Relaxed structures from a DFT study of Li on Al's site next to Ti on Al's site in AlN (P63mc)

They can include metastable forms and reference structures, such as a clean host or a free molecule. Learned potentials proposed many of the starting structures, and made any amorphous part.

A periodic cell (Al148LiN150Ti, net moment 1 μB), relaxed in r2SCAN:
300
Lattice="15.5355 0 0 -7.7677 13.4541 0 0 0 14.9367" pbc="T T T"
Al 0 1.795 0.001
Al 3.105 1.794 0.001
Al 6.213 1.792 0.001
Al 9.32 1.791 0
Al 12.429 1.793 0.001
Al -1.553 4.484 0
Al 1.552 4.484 0.001
Al 4.658 4.484 -0.001
Al 7.767 4.48 0.005
Al 0 7.176 0.001
Al 3.104 7.177 0.001
Al 6.209 7.179 0.005
Al -1.553 9.868 0
Al 1.552 9.867 0.002
Al 4.657 9.868 0
Al -6.215 12.56 0
Al -3.107 12.559 0.001
Al -0.001 12.557 0.002
Al 3.105 12.557 0.002
Al 6.213 12.559 0.001
N -0.001 1.794 1.901
N 3.105 1.794 1.902
N 6.213 1.793 1.901
N 9.32 1.793 1.9
N 12.427 1.794 1.901
N -1.554 4.485 1.899
N 1.552 4.485 1.902
N 4.658 4.484 1.9
N 7.766 4.487 1.909
N 10.875 4.484 1.897
N -3.107 7.176 1.896
N -0.001 7.176 1.9
N 3.105 7.176 1.901
N 6.214 7.175 1.909
N 9.32 7.176 1.895
N -4.661 9.868 1.896
N -1.554 9.867 1.9
N 1.552 9.867 1.902
N 4.658 9.867 1.9
N 7.767 9.868 1.897
N -6.215 12.559 1.9
N -3.108 12.558 1.9
N -0.001 12.557 1.902
N 3.105 12.557 1.901
N 6.213 12.558 1.901
Al 1.552 0.897 2.491
Al 4.658 0.896 2.489
Al 7.767 0.896 2.489
Al 10.875 0.896 2.489
Al 13.981 0.898 2.49
Al -0.002 3.588 2.491
Al 3.103 3.587 2.491
Al 6.208 3.585 2.486
Al 9.326 3.584 2.484
Al 12.43 3.587 2.489
Al -1.554 6.278 2.488
Al 1.55 6.278 2.489
Al 4.654 6.277 2.486
Al 7.771 6.282 2.491
Al 10.877 6.279 2.482
Al -3.107 8.97 2.487
Al -0.002 8.97 2.49
Al 3.105 8.971 2.489
Al 6.213 8.976 2.484
Al 9.322 8.972 2.482
Al -4.662 11.662 2.488
Al -1.555 11.66 2.49
Al 1.552 11.66 2.491
Al 4.659 11.662 2.489
Al 7.767 11.663 2.489
N 1.552 0.897 4.391
N 4.658 0.896 4.389
N 7.766 0.897 4.389
N 10.875 0.896 4.388
N 13.981 0.897 4.389
N -0.002 3.588 4.391
N 3.105 3.587 4.392
N 6.208 3.585 4.388
N 9.324 3.584 4.385
N 12.428 3.588 4.388
N -1.555 6.278 4.387
N 1.55 6.278 4.389
N 4.654 6.276 4.388
N 7.769 6.28 4.413
N 10.876 6.278 4.383
N -3.109 8.969 4.385
N -0.002 8.97 4.389
N 3.105 8.97 4.389
N 6.212 8.975 4.385
N 9.321 8.972 4.383
N -4.663 11.661 4.387
N -1.555 11.66 4.389
N 1.552 11.66 4.39
N 4.659 11.662 4.388
N 7.767 11.661 4.388
Al 7.768 4.467 4.947
Al 6.198 7.186 4.947
Al -0.002 1.794 4.981
Al 3.104 1.792 4.981
Al 6.211 1.787 4.978
Al 9.322 1.788 4.978
Al 12.428 1.794 4.98
Al -1.555 4.486 4.982
Al 1.549 4.485 4.981
Al 4.655 4.483 4.979
Al 10.878 4.486 4.979
Al -3.105 7.177 4.981
Al -0.004 7.176 4.98
Al 3.099 7.177 4.978
Al 9.339 7.187 4.969
Al -4.659 9.869 4.981
Al -1.556 9.866 4.981
Al 1.55 9.867 4.98
Al 4.655 9.871 4.978
Al 7.769 9.87 4.979
Al -6.215 12.556 4.982
Al -3.11 12.555 4.98
Al -0.002 12.555 4.98
Al 3.105 12.557 4.979
Al 6.213 12.558 4.98
N -0.002 1.794 6.88
N 3.105 1.793 6.88
N 6.209 1.782 6.877
N 9.322 1.782 6.877
N 12.426 1.792 6.878
N 7.765 4.43 6.861
N -1.556 4.486 6.882
N 1.551 4.485 6.88
N 4.659 4.485 6.882
N 10.872 4.48 6.873
N -3.097 7.18 6.873
N -0.002 7.178 6.877
N 3.094 7.178 6.877
N 6.165 7.202 6.861
N 9.363 7.2 6.885
N -4.652 9.874 6.873
N -1.553 9.868 6.879
N 1.55 9.867 6.879
N 4.65 9.875 6.877
N 7.762 9.868 6.873
N -6.215 12.556 6.882
N -3.107 12.556 6.877
N -0.002 12.555 6.879
N 3.104 12.556 6.878
N 6.211 12.558 6.878
Al 1.55 0.895 7.473
Al 4.655 0.889 7.472
Al 7.766 0.89 7.471
Al 10.878 0.891 7.471
Al 13.98 0.897 7.471
Al -0.004 3.587 7.473
Al 3.098 3.584 7.472
Al 6.189 3.558 7.483
Al 9.348 3.561 7.479
Al 12.429 3.585 7.478
Al -1.553 6.281 7.479
Al 1.542 6.279 7.472
Al 4.621 6.273 7.483
Ti 7.757 6.273 7.459
Al 10.913 6.269 7.521
Al -3.108 8.97 7.476
Al -0.004 8.97 7.471
Al 3.099 8.973 7.471
Al 6.204 9.007 7.479
Al 9.332 9.009 7.521
Al -4.659 11.661 7.479
Al -1.556 11.658 7.471
Al 1.551 11.66 7.469
Al 4.656 11.667 7.471
Al 7.765 11.664 7.478
N 7.644 6.208 9.302
N 1.552 0.899 9.371
N 4.659 0.897 9.37
N 7.767 0.893 9.371
N 10.873 0.892 9.371
N 13.98 0.897 9.369
N 0 3.587 9.371
N 3.103 3.587 9.371
N 6.201 3.565 9.373
N 9.321 3.577 9.369
N 12.437 3.563 9.373
N 10.98 6.213 9.363
N -1.531 6.281 9.374
N 1.551 6.279 9.37
N 4.633 6.28 9.373
N -3.102 8.974 9.373
N 0.002 8.972 9.371
N 3.103 8.972 9.371
N 6.204 8.976 9.369
N 9.316 9.095 9.363
N -4.648 11.68 9.374
N -1.551 11.662 9.371
N 1.552 11.661 9.369
N 4.655 11.663 9.371
N 7.75 11.681 9.373
Li 9.343 7.189 9.779
Al -0.003 1.793 9.958
Al 3.105 1.791 9.959
Al 6.21 1.781 9.964
Al 9.322 1.787 9.962
Al 12.429 1.787 9.961
Al -1.558 4.487 9.956
Al 1.549 4.485 9.959
Al 4.656 4.483 9.961
Al 7.762 4.461 9.954
Al 10.885 4.49 9.958
Al -3.112 7.169 9.957
Al 0.002 7.179 9.962
Al 3.093 7.18 9.964
Al 6.19 7.184 9.954
Al -4.67 9.867 9.957
Al -1.556 9.866 9.959
Al 1.55 9.869 9.96
Al 4.654 9.872 9.962
Al 7.777 9.874 9.958
Al -6.216 12.553 9.956
Al -3.104 12.559 9.962
Al 0 12.554 9.96
Al 3.103 12.556 9.961
Al 6.208 12.563 9.961
N -0.002 1.794 11.86
N 3.107 1.795 11.86
N 6.214 1.791 11.864
N 9.319 1.792 11.862
N 12.428 1.787 11.863
N -1.553 4.484 11.86
N 1.553 4.486 11.86
N 4.659 4.485 11.861
N 7.763 4.478 11.852
N 10.879 4.469 11.866
N -3.09 7.18 11.866
N 0.006 7.179 11.863
N 3.103 7.178 11.864
N 6.205 7.177 11.852
N -4.649 9.88 11.866
N -1.55 9.87 11.861
N 1.553 9.868 11.861
N 4.657 9.867 11.862
N 7.755 9.879 11.866
N -6.215 12.559 11.86
N -3.102 12.563 11.863
N 0.001 12.557 11.861
N 3.104 12.557 11.861
N 6.207 12.561 11.863
N 9.324 7.178 12.071
Al 1.552 0.898 12.447
Al 10.874 0.895 12.45
Al -0.001 3.587 12.447
Al 3.104 3.587 12.448
Al 6.209 3.582 12.448
Al 9.323 3.586 12.448
Al 12.433 3.58 12.447
Al -1.545 6.279 12.446
Al 4.652 6.279 12.448
Al 7.729 6.257 12.445
Al 10.919 6.256 12.433
Al -3.104 8.972 12.446
Al 0 8.971 12.449
Al 6.213 8.974 12.448
Al 9.323 9.02 12.433
Al -4.657 11.669 12.446
Al -1.553 11.661 12.449
Al 4.658 11.662 12.45
Al 7.762 11.67 12.447
Al 4.659 0.897 12.451
Al 7.768 0.894 12.451
Al 13.981 0.898 12.45
Al 1.552 6.278 12.451
Al 3.104 8.972 12.451
Al 1.552 11.66 12.45
N 1.553 0.899 14.348
N 0 3.588 14.348
N 3.106 3.588 14.349
N 6.214 3.588 14.35
N 12.43 3.585 14.349
N -1.55 6.278 14.348
N 4.66 6.28 14.35
N 10.881 6.275 14.348
N -3.105 8.972 14.349
N 0.001 8.97 14.35
N 9.32 8.978 14.348
N -4.661 11.666 14.348
N -1.554 11.662 14.35
N 7.766 11.665 14.349
N 4.659 0.899 14.351
N 7.767 0.896 14.35
N 10.874 0.897 14.35
N 13.982 0.898 14.351
N 9.318 3.587 14.35
N 1.554 6.278 14.351
N 7.76 6.275 14.352
N 3.105 8.97 14.35
N 6.211 8.968 14.35
N 1.552 11.661 14.35
N 4.659 11.661 14.35
Al 10.877 4.479 14.933
Al -3.101 7.179 14.933
Al 9.324 7.178 14.921
Al -4.655 9.872 14.933
Al 7.763 9.872 14.933

A periodic cell (Al148LiN150Ti, charge -1), relaxed in r2SCAN:
300
Lattice="15.5355 0 0 -7.7677 13.4541 0 0 0 14.9367" pbc="T T T"
Al -1.55 4.479 0.002
Al 1.554 4.483 0
Al 4.657 4.483 0
Al 7.762 4.479 0.002
Al -3.094 7.149 -0.001
Al 9.305 7.149 -0.001
Al 0.006 7.174 0
Al 3.106 7.174 0.001
Al 6.205 7.174 0
Al -1.514 9.879 -0.001
Al 1.561 9.868 0.001
Al 4.65 9.868 0.001
Al 7.725 9.879 -0.001
Al 3.106 12.559 0.001
N -0.007 1.799 1.9
N 3.106 1.796 1.9
N 6.218 1.799 1.9
N 9.322 1.796 1.9
N 12.425 1.796 1.9
N -1.556 4.485 1.903
N 1.552 4.486 1.902
N 4.66 4.486 1.902
N 7.767 4.485 1.903
N 10.873 4.486 1.899
N -3.105 7.169 1.897
N 0 7.175 1.902
N 3.106 7.176 1.903
N 6.211 7.175 1.902
N 9.317 7.169 1.897
N -4.662 9.848 1.885
N -1.548 9.866 1.899
N 1.555 9.867 1.903
N 4.656 9.867 1.903
N 7.76 9.866 1.899
N -6.236 12.569 1.903
N -3.088 12.569 1.903
N 0.006 12.56 1.9
N 3.106 12.56 1.903
N 6.205 12.56 1.9
Al -4.662 11.679 2.441
Al 1.549 0.902 2.486
Al 4.663 0.902 2.486
Al 7.768 0.899 2.487
Al 10.873 0.899 2.49
Al 13.979 0.899 2.487
Al -0.001 3.588 2.49
Al 3.106 3.587 2.488
Al 6.213 3.588 2.49
Al 9.32 3.587 2.49
Al 12.427 3.587 2.49
Al -1.551 6.275 2.492
Al 1.553 6.277 2.491
Al 4.658 6.277 2.491
Al 7.762 6.275 2.492
Al 10.873 6.277 2.49
Al -3.093 8.96 2.486
Al 0.004 8.969 2.492
Al 3.106 8.969 2.493
Al 6.208 8.969 2.492
Al 9.305 8.96 2.486
Al -1.55 11.666 2.488
Al 1.554 11.662 2.49
Al 4.658 11.662 2.49
Al 7.761 11.666 2.488
N 1.551 0.9 4.386
N 4.66 0.9 4.386
N 7.768 0.898 4.387
N 10.873 0.898 4.39
N 13.979 0.898 4.387
N -0.002 3.589 4.39
N 3.106 3.59 4.387
N 6.213 3.589 4.39
N 9.321 3.589 4.39
N 12.426 3.589 4.39
N -1.555 6.28 4.391
N 1.552 6.279 4.391
N 4.659 6.279 4.391
N 7.767 6.28 4.391
N 10.873 6.28 4.389
N -3.109 8.969 4.38
N 0 8.969 4.39
N 3.106 8.969 4.392
N 6.212 8.969 4.39
N 9.32 8.969 4.38
N -4.662 11.658 4.357
N -1.552 11.659 4.387
N 1.553 11.661 4.39
N 4.658 11.661 4.39
N 7.763 11.659 4.387
Al -0.001 1.793 4.979
Al 3.106 1.794 4.976
Al 6.212 1.793 4.979
Al 9.319 1.794 4.982
Al 12.428 1.794 4.982
Al -1.555 4.485 4.982
Al 1.553 4.484 4.98
Al 4.659 4.484 4.98
Al 7.766 4.485 4.982
Al 10.873 4.486 4.982
Al -3.109 7.178 4.983
Al -0.001 7.176 4.982
Al 3.106 7.175 4.982
Al 6.212 7.176 4.982
Al 9.321 7.178 4.983
Al -4.662 9.874 4.972
Al -1.555 9.868 4.979
Al 1.552 9.868 4.981
Al 4.659 9.868 4.981
Al 7.767 9.868 4.979
Al -6.211 12.555 4.969
Al -3.113 12.555 4.969
Al -0.002 12.558 4.98
Al 3.106 12.558 4.981
Al 6.213 12.558 4.98
N -0.002 1.794 6.875
N 3.106 1.795 6.87
N 6.214 1.794 6.875
N 9.32 1.794 6.881
N 12.427 1.794 6.881
N -1.555 4.485 6.879
N 1.552 4.485 6.878
N 4.659 4.485 6.878
N 7.767 4.485 6.879
N 10.873 4.486 6.881
N -3.109 7.178 6.879
N -0.001 7.175 6.879
N 3.106 7.175 6.88
N 6.212 7.175 6.879
N 9.321 7.178 6.879
N -4.662 9.869 6.868
N -1.556 9.864 6.874
N 1.552 9.867 6.879
N 4.659 9.867 6.879
N 7.768 9.864 6.874
N -6.212 12.555 6.866
N -3.112 12.555 6.866
N -0.001 12.558 6.875
N 3.106 12.558 6.879
N 6.213 12.558 6.875
Al 1.555 0.892 7.469
Al 4.656 0.892 7.469
Al 7.763 0.895 7.474
Al 10.873 0.897 7.472
Al 13.984 0.895 7.474
Al 0 3.584 7.471
Al 3.106 3.583 7.471
Al 6.212 3.584 7.471
Al 9.319 3.588 7.472
Al 12.428 3.588 7.472
Al -1.555 6.28 7.471
Al 1.552 6.277 7.471
Al 4.66 6.277 7.471
Al 7.767 6.28 7.471
Al 10.873 6.282 7.474
Al -3.113 8.976 7.479
Al -0.004 8.971 7.47
Al 3.106 8.97 7.47
Al 6.215 8.971 7.47
Al 9.325 8.976 7.479
Al -4.662 11.66 7.491
Al -1.561 11.662 7.469
Al 1.55 11.662 7.471
Al 4.662 11.662 7.472
Al 7.772 11.662 7.469
N 1.554 0.902 9.355
N 4.657 0.902 9.355
N 7.765 0.897 9.371
N 10.873 0.898 9.371
N 13.982 0.897 9.371
N -0.001 3.588 9.367
N 3.106 3.589 9.368
N 6.212 3.588 9.367
N 9.32 3.588 9.371
N 12.427 3.588 9.371
N -1.553 6.277 9.368
N 1.553 6.278 9.369
N 4.659 6.278 9.369
N 7.764 6.277 9.368
N 10.873 6.279 9.372
N -3.106 8.97 9.371
N 0.002 8.967 9.367
N 3.106 8.969 9.368
N 6.209 8.967 9.367
N 9.318 8.97 9.371
N -4.662 11.657 9.378
N -1.55 11.657 9.355
N 1.553 11.66 9.368
N 4.658 11.66 9.368
N 7.762 11.657 9.355
Al 0.008 1.788 9.967
Al 3.106 1.785 9.961
Al 6.204 1.788 9.967
Al 9.317 1.792 9.962
Al 12.43 1.792 9.962
Al -1.552 4.483 9.96
Al 1.553 4.481 9.96
Al 4.658 4.481 9.96
Al 7.763 4.483 9.96
Al 10.873 4.485 9.962
Al -3.107 7.18 9.963
Al -0.001 7.176 9.959
Al 3.106 7.175 9.958
Al 6.212 7.176 9.959
Al 9.318 7.18 9.963
Al -4.662 9.876 10.027
Al -1.555 9.874 9.957
Al 1.552 9.868 9.958
Al 4.659 9.868 9.958
Al 7.766 9.874 9.957
Al -6.214 12.557 10.007
Al -3.11 12.557 10.007
Al -0.009 12.553 9.967
Al 3.106 12.556 9.961
Al 6.22 12.553 9.967
N -6.327 12.619 11.835
N -2.997 12.619 11.835
N -0.011 1.818 11.862
N 3.106 1.803 11.858
N 6.222 1.818 11.862
N 9.321 1.795 11.861
N 12.426 1.795 11.861
N -1.552 4.483 11.859
N 1.554 4.489 11.86
N 4.658 4.489 11.86
N 7.764 4.483 11.859
N 10.873 4.483 11.862
N -3.088 7.148 11.861
N 9.3 7.148 11.861
N 0.005 7.173 11.86
N 3.106 7.175 11.858
N 6.206 7.173 11.86
N -4.662 9.734 11.878
N -1.537 9.863 11.855
N 1.559 9.864 11.858
N 4.653 9.864 11.858
N 7.748 9.863 11.855
N 0.027 12.553 11.863
N 3.106 12.557 11.86
N 6.185 12.553 11.863
Al 1.55 0.875 12.435
Al 4.661 0.875 12.435
Al 7.759 0.893 12.441
Al 10.873 0.896 12.446
Al 13.988 0.893 12.441
Al 0.001 3.589 12.448
Al 3.106 3.581 12.446
Al 6.211 3.589 12.448
Al 9.317 3.587 12.445
Al 12.43 3.587 12.445
Al -1.545 6.27 12.446
Al 1.556 6.277 12.447
Al 4.656 6.277 12.447
Al 7.756 6.27 12.446
Al 10.873 6.284 12.437
Al -3.102 8.964 12.403
Al 0.003 8.971 12.443
Al 3.106 8.967 12.446
Al 6.208 8.971 12.443
Al 9.313 8.964 12.403
Li -4.662 11.679 12.393
Al -1.569 11.677 12.434
Al 1.557 11.659 12.448
Al 4.654 11.659 12.448
Al 7.781 11.677 12.434
N 7.769 0.9 14.348
N 10.873 0.898 14.349
N 13.978 0.9 14.348
N 3.106 3.592 14.35
N 9.319 3.59 14.349
N 12.428 3.59 14.349
N 1.556 6.277 14.35
N 4.656 6.277 14.35
N 10.873 6.283 14.347
N -3.041 8.943 14.337
N 9.252 8.943 14.337
N 0.018 8.965 14.348
N 3.106 8.966 14.349
N 6.193 8.965 14.348
N 1.548 0.912 14.352
N 4.664 0.912 14.352
N 0 3.593 14.351
N 6.212 3.593 14.351
N -1.543 6.269 14.35
N 7.754 6.269 14.35
N -1.539 11.659 14.353
N 1.559 11.658 14.352
N 4.652 11.658 14.352
N 7.75 11.659 14.353
N -4.662 11.682 14.509
Ti -4.662 9.885 14.835
Al -0.001 1.797 14.932
Al 3.106 1.792 14.93
Al 6.213 1.797 14.932
Al 9.319 1.794 14.934
Al 12.427 1.794 14.934
Al 10.873 4.483 14.933
Al -6.238 12.576 14.923
Al -3.086 12.576 14.923
Al 0.005 12.561 14.932
Al 6.206 12.561 14.932

A periodic cell (Al148LiN150Ti, charge -2, net moment 1 μB), relaxed in r2SCAN:
300
Lattice="15.5355 0 0 -7.7677 13.4541 0 0 0 14.9367" pbc="T T T"
Al -0.005 1.802 -0.001
Al 6.217 1.802 -0.001
Al -1.551 4.476 0.004
Al 1.553 4.484 0
Al 4.659 4.484 0
Al 7.763 4.476 0.004
Al -3.087 7.155 0
Al 3.106 7.176 0.001
Al 9.299 7.156 0
Al 1.561 9.867 0.003
Al 4.651 9.867 0.003
Al 3.106 12.558 0.003
N -0.009 1.804 1.904
N 3.106 1.8 1.902
N 6.221 1.804 1.904
N 9.323 1.796 1.902
N 12.424 1.796 1.902
N -1.556 4.484 1.907
N 1.551 4.487 1.903
N 4.66 4.487 1.903
N 7.768 4.484 1.907
N 10.873 4.484 1.901
N -3.105 7.167 1.902
N 0.001 7.175 1.902
N 3.106 7.177 1.904
N 6.211 7.175 1.902
N 9.316 7.167 1.902
N -4.662 9.862 1.922
N -1.543 9.868 1.901
N 1.557 9.867 1.906
N 4.655 9.867 1.906
N 7.754 9.868 1.901
N -6.243 12.581 1.913
N -3.081 12.581 1.913
N 0.008 12.561 1.902
N 3.106 12.56 1.904
N 6.204 12.561 1.902
Al -4.662 11.66 2.423
Al 1.548 0.903 2.489
Al 4.663 0.903 2.489
Al 7.767 0.898 2.488
Al 10.873 0.898 2.49
Al 13.98 0.898 2.488
Al -0.003 3.59 2.492
Al 3.106 3.588 2.487
Al 6.214 3.59 2.492
Al 9.321 3.589 2.49
Al 12.426 3.589 2.49
Al -1.556 6.281 2.491
Al 1.552 6.279 2.49
Al 4.66 6.279 2.49
Al 7.768 6.281 2.491
Al 10.874 6.283 2.487
Al -3.119 8.982 2.462
Al -0.002 8.971 2.49
Al 3.106 8.97 2.493
Al 6.213 8.971 2.49
Al 9.331 8.982 2.462
Al -1.554 11.663 2.486
Al 1.553 11.662 2.49
Al 4.659 11.662 2.49
Al 7.765 11.663 2.486
N 1.55 0.906 4.39
N 4.661 0.906 4.39
N 7.768 0.899 4.389
N 10.874 0.898 4.392
N 13.979 0.899 4.389
N -0.002 3.591 4.392
N 3.106 3.593 4.388
N 6.213 3.591 4.392
N 9.321 3.588 4.391
N 12.426 3.588 4.391
N -1.553 6.278 4.392
N 1.553 6.279 4.39
N 4.659 6.28 4.39
N 7.765 6.278 4.392
N 10.874 6.278 4.39
N -3.102 8.966 4.38
N 0.002 8.969 4.39
N 3.106 8.969 4.393
N 6.209 8.969 4.39
N 9.314 8.966 4.38
N -4.662 11.669 4.36
N -1.55 11.66 4.389
N 1.554 11.661 4.391
N 4.657 11.661 4.391
N 7.762 11.66 4.389
Al -4.662 9.876 4.948
Al -0.001 1.794 4.979
Al 3.106 1.796 4.976
Al 6.213 1.794 4.979
Al 9.319 1.794 4.982
Al 12.428 1.794 4.982
Al -1.555 4.486 4.98
Al 1.553 4.485 4.98
Al 4.659 4.485 4.98
Al 7.767 4.486 4.98
Al 10.874 4.488 4.98
Al -3.109 7.183 4.975
Al -0.002 7.177 4.979
Al 3.106 7.176 4.981
Al 6.213 7.177 4.979
Al 9.32 7.183 4.976
Al -1.559 9.865 4.974
Al 1.551 9.868 4.98
Al 4.66 9.868 4.98
Al 7.771 9.865 4.974
Al -6.208 12.555 4.964
Al -3.116 12.555 4.964
Al -0.003 12.557 4.978
Al 3.106 12.557 4.981
Al 6.215 12.557 4.978
N -0.004 1.795 6.875
N 3.106 1.798 6.87
N 6.215 1.795 6.875
N 9.32 1.794 6.881
N 12.427 1.794 6.881
N -1.555 4.484 6.878
N 1.553 4.485 6.879
N 4.659 4.485 6.879
N 7.767 4.484 6.878
N 10.874 4.484 6.879
N -3.109 7.177 6.877
N 0 7.175 6.877
N 3.106 7.175 6.88
N 6.211 7.175 6.877
N 9.32 7.177 6.877
N -4.662 9.869 6.858
N -1.555 9.864 6.872
N 1.553 9.867 6.878
N 4.659 9.867 6.878
N 7.767 9.864 6.872
N -6.212 12.556 6.866
N -3.112 12.556 6.866
N 0.001 12.559 6.874
N 3.106 12.558 6.88
N 6.211 12.559 6.874
Al 1.556 0.892 7.467
Al 4.656 0.892 7.467
Al 7.763 0.895 7.474
Al 10.873 0.896 7.473
Al 13.984 0.895 7.474
Al -0.001 3.585 7.471
Al 3.106 3.584 7.472
Al 6.212 3.585 7.471
Al 9.32 3.588 7.472
Al 12.427 3.588 7.472
Al -1.556 6.281 7.467
Al 1.551 6.278 7.471
Al 4.66 6.278 7.471
Al 7.768 6.281 7.467
Al 10.873 6.282 7.467
Al -3.118 8.978 7.475
Al -0.005 8.971 7.468
Al 3.106 8.971 7.47
Al 6.217 8.971 7.468
Al 9.329 8.978 7.475
Al -4.662 11.656 7.487
Al -1.561 11.662 7.465
Al 1.549 11.662 7.471
Al 4.663 11.662 7.471
Al 7.773 11.662 7.465
N -1.549 11.657 9.348
N 7.76 11.657 9.348
N 1.555 0.905 9.351
N 4.657 0.905 9.351
N 7.765 0.896 9.371
N 10.874 0.897 9.371
N 13.982 0.896 9.371
N 0 3.588 9.366
N 3.106 3.59 9.368
N 6.212 3.588 9.366
N 9.32 3.586 9.369
N 12.427 3.586 9.369
N -1.551 6.276 9.362
N 1.553 6.278 9.369
N 4.659 6.278 9.369
N 7.762 6.276 9.362
N 10.874 6.274 9.362
N -3.111 8.971 9.371
N 0.003 8.966 9.363
N 3.106 8.968 9.367
N 6.209 8.966 9.363
N 9.322 8.971 9.371
N -4.662 11.653 9.379
N 1.553 11.66 9.367
N 4.658 11.66 9.367
Al 0.009 1.787 9.967
Al 3.106 1.785 9.962
Al 6.203 1.787 9.967
Al 9.316 1.791 9.964
Al 12.431 1.791 9.964
Al -1.552 4.484 9.96
Al 1.553 4.482 9.961
Al 4.659 4.482 9.961
Al 7.764 4.484 9.96
Al 10.874 4.486 9.962
Al -3.108 7.177 9.957
Al -0.003 7.177 9.96
Al 3.106 7.175 9.96
Al 6.215 7.177 9.96
Al 9.32 7.177 9.957
Al -1.557 9.874 9.954
Al 1.551 9.867 9.959
Al 4.661 9.867 9.959
Al 7.768 9.874 9.954
Al -6.215 12.558 10.002
Al -3.109 12.558 10.002
Al -0.012 12.552 9.969
Al 3.106 12.555 9.962
Al 6.223 12.552 9.969
Al -4.662 9.875 10.055
N -3.088 7.134 11.844
N 9.3 7.134 11.844
N -1.531 9.866 11.842
N 7.743 9.866 11.842
N -6.337 12.628 11.823
N -2.987 12.628 11.823
N -0.013 1.82 11.86
N 3.106 1.803 11.859
N 6.224 1.82 11.86
N 9.321 1.793 11.861
N 12.426 1.793 11.861
N -1.552 4.479 11.856
N 1.554 4.489 11.861
N 4.658 4.489 11.861
N 7.764 4.479 11.856
N 10.874 4.478 11.86
N 0.004 7.173 11.86
N 3.106 7.175 11.859
N 6.207 7.173 11.859
N -4.662 9.729 11.918
N 1.56 9.863 11.856
N 4.651 9.863 11.856
N 0.027 12.553 11.863
N 3.106 12.555 11.86
N 6.184 12.553 11.863
Al 1.548 0.876 12.44
Al 4.664 0.876 12.44
Al 7.757 0.891 12.443
Al 10.874 0.894 12.447
Al 13.99 0.891 12.443
Al 3.106 3.581 12.449
Al 9.318 3.586 12.447
Al 12.429 3.586 12.447
Al -1.548 6.268 12.45
Al 7.76 6.268 12.45
Al 10.874 6.284 12.44
Al -3.084 8.947 12.424
Al 9.296 8.947 12.424
Al 0.001 8.973 12.448
Al 3.106 8.968 12.449
Al 6.211 8.973 12.448
Li -4.662 11.71 12.411
Al -1.575 11.673 12.438
Al 1.556 11.658 12.45
Al 4.656 11.658 12.45
Al 7.786 11.673 12.438
Al -0.001 3.589 12.45
Al 6.212 3.589 12.45
Al 1.554 6.278 12.45
Al 4.658 6.278 12.45
N 10.873 0.896 14.35
N 10.874 6.276 14.347
N -2.973 8.885 14.307
N 9.184 8.885 14.307
N 0.031 8.966 14.348
N 6.18 8.966 14.348
N 1.537 0.933 14.352
N 4.675 0.933 14.352
N 7.77 0.898 14.35
N 13.977 0.898 14.35
N -0.001 3.594 14.352
N 3.106 3.595 14.352
N 6.213 3.594 14.352
N 9.32 3.585 14.35
N 12.427 3.585 14.35
N -1.536 6.251 14.35
N 1.556 6.278 14.351
N 4.655 6.278 14.351
N 7.747 6.251 14.35
N 3.106 8.967 14.35
N -1.541 11.657 14.354
N 1.56 11.659 14.353
N 4.651 11.659 14.353
N 7.752 11.657 14.354
N -4.662 11.796 14.482
Ti -4.662 9.949 14.691
Al 3.106 1.791 14.929
Al 9.32 1.792 14.935
Al 12.427 1.792 14.935
Al 10.873 4.486 14.934
Al 0 7.175 14.934
Al 6.211 7.175 14.934
Al -1.529 9.86 14.934
Al 7.741 9.86 14.934
Al -6.235 12.591 14.931
Al -3.089 12.591 14.931
Al 0 12.555 14.933
Al 6.212 12.555 14.933
